Relaxed surfaces of MoHf2Te2 (I4/mmm)

Miller indices refer to the conventional cell with roughly a = 3.6 Å, c = 17.9 Å. A slab's termination, or an adsorbate's site, needn't be the most stable one. Unless it was free, the lattice is the bulk crystal's, which may come from another functional.

A (001) slab (4 Hf, 2 Mo and 4 Te atoms), relaxed in r2SCAN+rVV10:
10
Lattice="3.6038 0 0 0 3.6038 0 0 0 29.8504" pbc="T T F"
Te 0 0 7.492
Hf 1.802 1.802 8.925
Mo 0 0 10.438
Hf 1.802 1.802 11.965
Te 0 0 13.382
Te 1.802 1.802 16.468
Hf 0 0 17.886
Mo 1.802 1.802 19.413
Hf 0 0 20.925
Te 1.802 1.802 22.358
